Relaxed structures from a DFT study of ZnEt2 adsorbed on bare Ge(100), with buckled dimers (p(2×2))

They can include metastable forms and reference structures, such as a clean host or a free molecule. Learned potentials proposed many of the starting structures, and made any amorphous part.

A slab (C4Ge56H26Zn), relaxed in r2SCAN+rVV10 with the first 32 atoms held:
87
Lattice="11.3135 0 0 0 11.3135 0 0 0 34" pbc="T T F"
H 3.683 0.842 5.007
H 9.322 0.855 5
H 4.815 1.974 5.007
H 10.459 1.992 5
H 0.855 3.665 5
H 6.498 3.683 5.007
H 1.992 4.802 5
H 7.63 4.815 5.007
H 3.665 6.511 5
H 9.34 6.498 5.007
H 4.802 7.649 5
H 10.472 7.63 5.007
H 0.842 9.34 5.007
H 6.511 9.322 5
H 1.974 10.472 5.007
H 7.649 10.459 5
Ge 2.828 0 5.938
Ge 8.485 0 5.938
Ge 0 2.828 5.938
Ge 5.657 2.828 5.938
Ge 2.828 5.657 5.938
Ge 8.485 5.657 5.938
Ge 0 8.485 5.938
Ge 5.657 8.485 5.938
Ge 1.414 1.414 7.353
Ge 7.071 1.414 7.353
Ge 4.243 4.243 7.353
Ge 9.899 4.243 7.353
Ge 1.414 7.071 7.353
Ge 7.071 7.071 7.353
Ge 4.243 9.899 7.353
Ge 9.899 9.899 7.353
Ge 11.301 0.011 8.757
Ge 8.528 2.791 8.763
Ge 2.785 2.871 8.761
Ge 0.011 5.64 8.759
Ge 5.648 5.67 8.761
Ge 2.874 8.442 8.762
Ge 8.443 8.524 8.761
Ge 5.667 11.303 8.758
Ge 4.222 1.432 10.077
Ge 7.091 4.231 10.086
Ge 9.875 7.076 10.077
Ge 1.429 9.879 10.072
Ge 9.925 1.402 10.262
Ge 1.397 4.264 10.268
Ge 4.264 7.048 10.269
Ge 7.048 9.915 10.261
Ge 0 8.466 11.441
Ge 2.82 0.001 11.452
Ge 5.659 2.832 11.454
Ge 8.483 5.66 11.491
Ge 8.487 0.002 11.703
Ge 0.009 2.828 11.732
Ge 2.833 5.654 11.731
Ge 5.651 8.491 11.729
Ge 1.604 1.452 13.05
Ge 7.081 1.562 13.018
Ge 9.909 9.753 12.994
Ge 4.056 9.874 13.033
Ge 4.227 4.082 13.066
Ge 9.748 4.205 13.082
Ge 7.224 7.121 13.088
Ge 1.445 7.234 13.059
Ge 4.972 0.664 13.887
Ge 6.365 4.963 13.858
Ge 10.624 6.354 13.856
Ge 0.696 10.653 13.893
Ge 8.958 8.088 14.646
Ge 3.275 2.395 14.706
Ge 8.032 3.235 14.662
Ge 2.399 8.92 14.695
H 6.411 10.277 15.043
H 10.538 0.809 15.225
H 6.163 0.429 16.047
H 10.948 10.556 16.017
C 6.595 10.725 16.029
Zn 8.521 11.013 16.041
C 10.405 0.199 16.132
H 4.907 9.725 16.99
H 6.432 8.852 17.108
C 5.987 9.85 17.121
H 0.658 1.22 17.263
C 10.912 0.963 17.351
H 10.361 1.897 17.479
H 6.15 10.272 18.114
H 10.792 0.38 18.266

A slab (C4Ge56H26Zn), relaxed in r2SCAN+rVV10 with the first 32 atoms held:
87
Lattice="11.3135 0 0 0 11.3135 0 0 0 34" pbc="T T F"
H 3.683 0.842 5.007
H 9.322 0.855 5
H 4.815 1.974 5.007
H 10.459 1.992 5
H 0.855 3.665 5
H 6.498 3.683 5.007
H 1.992 4.802 5
H 7.63 4.815 5.007
H 3.665 6.511 5
H 9.34 6.498 5.007
H 4.802 7.649 5
H 10.472 7.63 5.007
H 0.842 9.34 5.007
H 6.511 9.322 5
H 1.974 10.472 5.007
H 7.649 10.459 5
Ge 2.828 0 5.938
Ge 8.485 0 5.938
Ge 0 2.828 5.938
Ge 5.657 2.828 5.938
Ge 2.828 5.657 5.938
Ge 8.485 5.657 5.938
Ge 0 8.485 5.938
Ge 5.657 8.485 5.938
Ge 1.414 1.414 7.353
Ge 7.071 1.414 7.353
Ge 4.243 4.243 7.353
Ge 9.899 4.243 7.353
Ge 1.414 7.071 7.353
Ge 7.071 7.071 7.353
Ge 4.243 9.899 7.353
Ge 9.899 9.899 7.353
Ge 11.303 0.006 8.758
Ge 8.53 2.786 8.76
Ge 2.784 2.874 8.759
Ge 0.012 5.646 8.762
Ge 5.649 5.667 8.757
Ge 2.875 8.44 8.76
Ge 8.441 8.527 8.76
Ge 5.661 11.308 8.762
Ge 4.21 1.435 10.085
Ge 7.08 4.214 10.077
Ge 9.87 7.082 10.08
Ge 1.428 9.869 10.078
Ge 9.928 1.397 10.259
Ge 1.403 4.268 10.268
Ge 4.268 7.048 10.262
Ge 7.05 9.92 10.257
Ge 5.654 2.825 11.465
Ge 8.488 5.63 11.464
Ge 11.309 8.467 11.465
Ge 2.818 11.299 11.466
Ge 8.478 0.012 11.704
Ge 0.018 2.823 11.72
Ge 2.851 5.65 11.732
Ge 5.653 8.492 11.717
Ge 7.093 1.572 13.033
Ge 7.236 7.109 13.034
Ge 9.911 9.802 13.024
Ge 4.086 9.884 13.041
Ge 1.606 1.477 13.073
Ge 4.258 4.102 13.077
Ge 9.749 4.186 13.055
Ge 1.47 7.228 13.059
Ge 10.666 6.31 13.835
Ge 0.734 10.652 13.833
Ge 4.999 0.666 13.917
Ge 6.394 4.984 13.892
Ge 9.001 8.043 14.547
Ge 3.297 2.412 14.711
Ge 8.065 3.231 14.673
Ge 2.395 8.943 14.671
H 5.43 8.558 15.225
H 7.204 10.393 15.277
H 5.604 11.01 15.755
C 6.428 10.285 16.039
H 9.691 5.263 16.193
C 5.908 8.876 16.161
Zn 7.279 7.495 16.507
H 5.14 8.807 16.936
H 6.818 10.691 16.976
C 9.521 5.619 17.218
H 7.43 5.076 17.273
C 8.054 5.958 17.45
H 10.173 6.483 17.371
H 9.872 4.819 17.878
H 7.898 6.224 18.504

A slab (C4Ge56H26Zn), relaxed in r2SCAN+rVV10 with the first 32 atoms held:
87
Lattice="11.3135 0 0 0 11.3135 0 0 0 34" pbc="T T F"
H 3.683 0.842 5.007
H 9.322 0.855 5
H 4.815 1.974 5.007
H 10.459 1.992 5
H 0.855 3.665 5
H 6.498 3.683 5.007
H 1.992 4.802 5
H 7.63 4.815 5.007
H 3.665 6.511 5
H 9.34 6.498 5.007
H 4.802 7.649 5
H 10.472 7.63 5.007
H 0.842 9.34 5.007
H 6.511 9.322 5
H 1.974 10.472 5.007
H 7.649 10.459 5
Ge 2.828 0 5.938
Ge 8.485 0 5.938
Ge 0 2.828 5.938
Ge 5.657 2.828 5.938
Ge 2.828 5.657 5.938
Ge 8.485 5.657 5.938
Ge 0 8.485 5.938
Ge 5.657 8.485 5.938
Ge 1.414 1.414 7.353
Ge 7.071 1.414 7.353
Ge 4.243 4.243 7.353
Ge 9.899 4.243 7.353
Ge 1.414 7.071 7.353
Ge 7.071 7.071 7.353
Ge 4.243 9.899 7.353
Ge 9.899 9.899 7.353
Ge 11.304 0.01 8.757
Ge 8.524 2.784 8.766
Ge 2.788 2.872 8.757
Ge 0.01 5.649 8.76
Ge 5.645 5.663 8.758
Ge 2.873 8.439 8.764
Ge 8.443 8.53 8.758
Ge 5.673 11.303 8.76
Ge 4.235 1.443 10.073
Ge 7.083 4.223 10.087
Ge 9.881 7.098 10.077
Ge 1.437 9.885 10.077
Ge 9.916 1.383 10.263
Ge 1.398 4.263 10.257
Ge 4.272 7.046 10.267
Ge 7.056 9.918 10.266
Ge 2.85 0.004 11.447
Ge 5.653 2.827 11.49
Ge 8.486 5.656 11.451
Ge 0.009 8.491 11.461
Ge 11.312 2.825 11.7
Ge 2.83 5.655 11.721
Ge 5.678 8.471 11.725
Ge 8.496 11.295 11.738
Ge 1.554 1.415 13.014
Ge 9.748 4.229 13.003
Ge 1.445 7.241 13.02
Ge 4.096 9.859 13.039
Ge 7.121 1.565 13.076
Ge 4.202 4.095 13.087
Ge 7.248 7.087 13.074
Ge 9.863 9.705 13.082
Ge 6.361 4.949 13.844
Ge 0.69 10.595 13.838
Ge 4.987 0.664 13.852
Ge 10.689 6.294 13.925
Ge 3.259 2.34 14.63
Ge 8.08 3.285 14.656
H 1.074 4.733 14.749
Ge 8.938 8.016 14.738
Ge 2.402 8.916 14.654
H 9.87 0.603 15.67
C 0.811 4.649 15.81
H 11.066 4.934 15.96
Zn 0.842 2.703 16.138
H 1.052 0.185 16.232
H 2.796 5.131 16.532
H 1.737 6.533 16.454
C 10.259 0.523 16.69
C 1.764 5.462 16.68
C 0.426 0.909 16.776
H 10.083 10.806 17.021
H 9.639 1.175 17.309
H 1.535 5.349 17.742
H 0.771 0.838 17.814

A slab (C4Ge56H26Zn), relaxed in r2SCAN+rVV10 with the first 32 atoms held:
87
Lattice="11.3135 0 0 0 11.3135 0 0 0 34" pbc="T T F"
H 3.683 0.842 5.007
H 9.322 0.855 5
H 4.815 1.974 5.007
H 10.459 1.992 5
H 0.855 3.665 5
H 6.498 3.683 5.007
H 1.992 4.802 5
H 7.63 4.815 5.007
H 3.665 6.511 5
H 9.34 6.498 5.007
H 4.802 7.649 5
H 10.472 7.63 5.007
H 0.842 9.34 5.007
H 6.511 9.322 5
H 1.974 10.472 5.007
H 7.649 10.459 5
Ge 2.828 0 5.938
Ge 8.485 0 5.938
Ge 0 2.828 5.938
Ge 5.657 2.828 5.938
Ge 2.828 5.657 5.938
Ge 8.485 5.657 5.938
Ge 0 8.485 5.938
Ge 5.657 8.485 5.938
Ge 1.414 1.414 7.353
Ge 7.071 1.414 7.353
Ge 4.243 4.243 7.353
Ge 9.899 4.243 7.353
Ge 1.414 7.071 7.353
Ge 7.071 7.071 7.353
Ge 4.243 9.899 7.353
Ge 9.899 9.899 7.353
Ge 11.291 0.011 8.754
Ge 8.527 2.786 8.764
Ge 2.786 2.877 8.758
Ge 0.009 5.648 8.764
Ge 5.651 5.66 8.762
Ge 2.872 8.441 8.759
Ge 8.448 8.528 8.762
Ge 5.668 11.301 8.759
Ge 4.218 1.432 10.069
Ge 7.081 4.207 10.092
Ge 9.872 7.084 10.092
Ge 1.408 9.867 10.063
Ge 9.921 1.398 10.267
Ge 1.396 4.267 10.265
Ge 4.268 7.049 10.258
Ge 7.066 9.926 10.262
Ge 2.792 11.312 11.414
Ge 5.666 2.79 11.474
Ge 8.471 5.653 11.476
Ge 0.009 8.466 11.483
Ge 8.498 0.003 11.737
Ge 0.006 2.83 11.724
Ge 2.852 5.646 11.723
Ge 5.668 8.488 11.702
Ge 4.097 9.934 12.938
Ge 4.238 4.07 13.042
Ge 1.603 1.467 13.051
Ge 7.121 1.577 13.076
Ge 9.759 4.229 13.061
Ge 7.226 7.117 13.069
Ge 1.479 7.212 13.081
Ge 9.896 9.748 13.071
Ge 6.36 4.969 13.844
Ge 0.723 10.649 13.842
Ge 10.638 6.364 13.865
Ge 5.016 0.661 13.957
Ge 2.458 8.973 14.583
Ge 3.281 2.412 14.693
Ge 8.062 3.288 14.684
Ge 8.936 8.054 14.679
H 5.986 10.268 15.292
H 3.735 6.043 15.556
H 4.524 11.172 15.928
H 5.405 5.901 16.112
C 5.411 10.56 16.183
C 4.359 5.949 16.45
Zn 4.503 8.847 16.608
H 6.749 0.841 16.869
H 4.13 4.978 16.901
C 6.288 11.23 17.232
C 4.151 7.114 17.416
H 7.097 10.563 17.535
H 3.117 7.119 17.774
H 5.714 0.167 18.125
H 4.79 6.996 18.296

A slab (C4Ge56H26Zn), relaxed in r2SCAN+rVV10 with the first 32 atoms held:
87
Lattice="11.3135 0 0 0 11.3135 0 0 0 34" pbc="T T F"
H 3.683 0.842 5.007
H 9.322 0.855 5
H 4.815 1.974 5.007
H 10.459 1.992 5
H 0.855 3.665 5
H 6.498 3.683 5.007
H 1.992 4.802 5
H 7.63 4.815 5.007
H 3.665 6.511 5
H 9.34 6.498 5.007
H 4.802 7.649 5
H 10.472 7.63 5.007
H 0.842 9.34 5.007
H 6.511 9.322 5
H 1.974 10.472 5.007
H 7.649 10.459 5
Ge 2.828 0 5.938
Ge 8.485 0 5.938
Ge 0 2.828 5.938
Ge 5.657 2.828 5.938
Ge 2.828 5.657 5.938
Ge 8.485 5.657 5.938
Ge 0 8.485 5.938
Ge 5.657 8.485 5.938
Ge 1.414 1.414 7.353
Ge 7.071 1.414 7.353
Ge 4.243 4.243 7.353
Ge 9.899 4.243 7.353
Ge 1.414 7.071 7.353
Ge 7.071 7.071 7.353
Ge 4.243 9.899 7.353
Ge 9.899 9.899 7.353
Ge 11.302 0.014 8.758
Ge 8.522 2.791 8.754
Ge 2.785 2.872 8.759
Ge 0.002 5.658 8.764
Ge 5.65 5.662 8.767
Ge 2.878 8.439 8.754
Ge 8.444 8.527 8.768
Ge 5.673 11.29 8.755
Ge 4.242 1.435 10.06
Ge 7.113 4.23 10.094
Ge 9.868 7.088 10.104
Ge 1.435 9.874 10.066
Ge 9.905 1.397 10.25
Ge 1.39 4.27 10.256
Ge 4.267 7.06 10.263
Ge 7.044 9.91 10.275
Ge 2.836 0.006 11.427
Ge 5.646 2.833 11.443
Ge 8.456 5.694 11.504
Ge 0.011 8.495 11.469
Ge 8.47 0.016 11.72
Ge 11.261 2.87 11.698
Ge 2.823 5.667 11.708
Ge 5.677 8.457 11.75
Ge 1.466 1.389 12.963
Ge 4.343 4.196 12.972
Ge 4.064 9.854 13.03
Ge 7.133 1.632 13.063
Ge 9.702 4.221 13.083
Ge 7.173 7.015 13.114
Ge 1.434 7.22 13.06
Ge 9.831 9.739 13.054
Ge 5.068 0.608 13.835
Ge 10.598 6.354 13.84
Ge 0.653 10.577 13.852
Ge 3.327 2.345 14.261
Ge 6.192 5.094 14.318
Ge 8.903 8.036 14.649
Ge 8.019 3.304 14.726
Ge 2.384 8.922 14.67
H 4.536 6.225 15.884
C 5.396 5.577 16.079
Zn 2.509 3.352 16.226
H 1.022 6.087 16.325
H 5.008 4.636 16.49
H 11.101 4.83 16.491
H 6.731 7.183 16.671
C 0.579 5.369 17.023
C 6.372 6.225 17.051
H 7.247 5.592 17.219
C 1.633 4.413 17.593
H 0.092 5.952 17.81
H 5.904 6.409 18.022
H 2.407 4.972 18.127
H 1.181 3.729 18.317

A slab (C4Ge56H26Zn), relaxed in r2SCAN+rVV10 with the first 32 atoms held:
87
Lattice="11.3135 0 0 0 11.3135 0 0 0 34" pbc="T T F"
H 3.683 0.842 5.007
H 9.322 0.855 5
H 4.815 1.974 5.007
H 10.459 1.992 5
H 0.855 3.665 5
H 6.498 3.683 5.007
H 1.992 4.802 5
H 7.63 4.815 5.007
H 3.665 6.511 5
H 9.34 6.498 5.007
H 4.802 7.649 5
H 10.472 7.63 5.007
H 0.842 9.34 5.007
H 6.511 9.322 5
H 1.974 10.472 5.007
H 7.649 10.459 5
Ge 2.828 0 5.938
Ge 8.485 0 5.938
Ge 0 2.828 5.938
Ge 5.657 2.828 5.938
Ge 2.828 5.657 5.938
Ge 8.485 5.657 5.938
Ge 0 8.485 5.938
Ge 5.657 8.485 5.938
Ge 1.414 1.414 7.353
Ge 7.071 1.414 7.353
Ge 4.243 4.243 7.353
Ge 9.899 4.243 7.353
Ge 1.414 7.071 7.353
Ge 7.071 7.071 7.353
Ge 4.243 9.899 7.353
Ge 9.899 9.899 7.353
Ge 11.302 0.021 8.756
Ge 8.523 2.79 8.762
Ge 2.784 2.869 8.762
Ge 0.014 5.641 8.761
Ge 5.648 5.665 8.76
Ge 2.871 8.445 8.759
Ge 8.445 8.521 8.755
Ge 5.663 11.305 8.765
Ge 4.218 1.435 10.092
Ge 7.092 4.229 10.089
Ge 9.876 7.082 10.073
Ge 1.432 9.891 10.068
Ge 9.924 1.406 10.265
Ge 1.398 4.254 10.271
Ge 4.26 7.045 10.259
Ge 7.055 9.911 10.257
Ge 0.021 8.473 11.416
Ge 5.66 2.828 11.473
Ge 8.525 5.618 11.463
Ge 2.834 11.296 11.478
Ge 8.481 0.002 11.707
Ge 11.304 2.834 11.745
Ge 2.823 5.666 11.723
Ge 5.661 8.478 11.715
Ge 7.186 7.014 13.019
Ge 1.351 7.189 12.992
Ge 9.949 9.79 12.998
Ge 1.575 1.445 13.067
Ge 7.098 1.557 13.065
Ge 4.2 4.086 13.064
Ge 9.775 4.266 13.076
Ge 4.096 9.846 13.079
Ge 4.958 0.683 13.861
Ge 6.357 4.885 13.867
Ge 0.765 10.601 13.856
Ge 10.873 6.1 14.309
Ge 9.107 7.876 14.309
Ge 2.374 8.831 14.62
Ge 3.267 2.385 14.675
Ge 8.089 3.243 14.662
H 7.712 10.414 15.408
H 6.506 9.128 15.478
C 7.388 9.538 15.979
C 8.499 8.502 16.084
Zn 0.964 5.853 16.195
H 3.981 4.966 16.3
H 3.94 6.719 16.491
H 8.174 7.618 16.64
H 9.378 8.907 16.593
C 3.768 5.772 17.009
H 7.074 9.887 16.967
C 2.34 5.675 17.552
H 4.508 5.698 17.812
H 2.186 4.716 18.057
H 2.158 6.456 18.298

A slab (C4Ge56H26Zn), relaxed in r2SCAN+rVV10 with the first 32 atoms held:
87
Lattice="11.3135 0 0 0 11.3135 0 0 0 34" pbc="T T F"
H 3.683 0.842 5.007
H 9.322 0.855 5
H 4.815 1.974 5.007
H 10.459 1.992 5
H 0.855 3.665 5
H 6.498 3.683 5.007
H 1.992 4.802 5
H 7.63 4.815 5.007
H 3.665 6.511 5
H 9.34 6.498 5.007
H 4.802 7.649 5
H 10.472 7.63 5.007
H 0.842 9.34 5.007
H 6.511 9.322 5
H 1.974 10.472 5.007
H 7.649 10.459 5
Ge 2.828 0 5.938
Ge 8.485 0 5.938
Ge 0 2.828 5.938
Ge 5.657 2.828 5.938
Ge 2.828 5.657 5.938
Ge 8.485 5.657 5.938
Ge 0 8.485 5.938
Ge 5.657 8.485 5.938
Ge 1.414 1.414 7.353
Ge 7.071 1.414 7.353
Ge 4.243 4.243 7.353
Ge 9.899 4.243 7.353
Ge 1.414 7.071 7.353
Ge 7.071 7.071 7.353
Ge 4.243 9.899 7.353
Ge 9.899 9.899 7.353
Ge 11.309 0.004 8.762
Ge 8.521 2.792 8.757
Ge 2.788 2.87 8.758
Ge 0.015 5.65 8.759
Ge 5.642 5.672 8.761
Ge 2.875 8.439 8.765
Ge 8.444 8.526 8.758
Ge 5.664 11.299 8.759
Ge 4.223 1.431 10.077
Ge 7.085 4.228 10.078
Ge 9.883 7.09 10.077
Ge 1.44 9.874 10.091
Ge 9.916 1.397 10.249
Ge 1.413 4.278 10.26
Ge 4.262 7.052 10.28
Ge 7.035 9.9 10.26
Ge 5.614 2.862 11.442
Ge 8.452 5.7 11.443
Ge 2.827 0.01 11.476
Ge 11.304 8.487 11.476
Ge 0.011 2.835 11.688
Ge 8.478 11.303 11.688
Ge 2.845 5.649 11.754
Ge 5.664 8.468 11.754
Ge 7.028 1.52 12.972
Ge 9.793 4.285 12.972
Ge 1.561 1.468 13.053
Ge 4.282 4.104 13.075
Ge 7.209 7.031 13.075
Ge 1.452 7.239 13.078
Ge 9.845 9.752 13.053
Ge 4.074 9.86 13.078
Ge 0.655 10.659 13.835
Ge 4.902 0.702 13.853
Ge 10.61 6.411 13.853
Ge 7.951 3.362 14.329
Ge 6.175 5.138 14.279
Ge 3.254 2.426 14.658
Ge 8.887 8.059 14.658
Ge 2.338 8.975 14.684
H 3.745 6.354 15.718
H 5.003 7.587 15.717
Zn 9.019 2.294 16.137
C 5.73 5.587 16.152
C 4.667 6.672 16.213
H 0.471 0.797 16.3
H 10.534 10.849 16.302
H 5.393 4.667 16.636
H 6.656 5.904 16.639
C 11.025 0.3 16.914
H 4.411 6.934 17.243
C 10.013 1.302 17.477
H 0.248 11.082 17.707
H 9.284 0.788 18.112
H 10.519 2.034 18.116

The free adsorbate (C4H10Zn), relaxed in r2SCAN+rVV10:
15
C4H10Zn
Zn 0.01 0.038 -0.599
C -2.402 -1.277 0.407
C -1.894 -0.279 -0.642
H -3.484 -1.423 0.341
H -1.94 -2.259 0.291
H -2.187 -0.942 1.424
H -2.405 0.682 -0.521
H -2.16 -0.626 -1.647
C 2.385 1.21 0.64
C 1.913 0.355 -0.542
H 2.14 0.748 1.599
H 3.469 1.362 0.627
H 1.924 2.199 0.637
H 2.209 0.827 -1.486
H 2.423 -0.615 -0.529
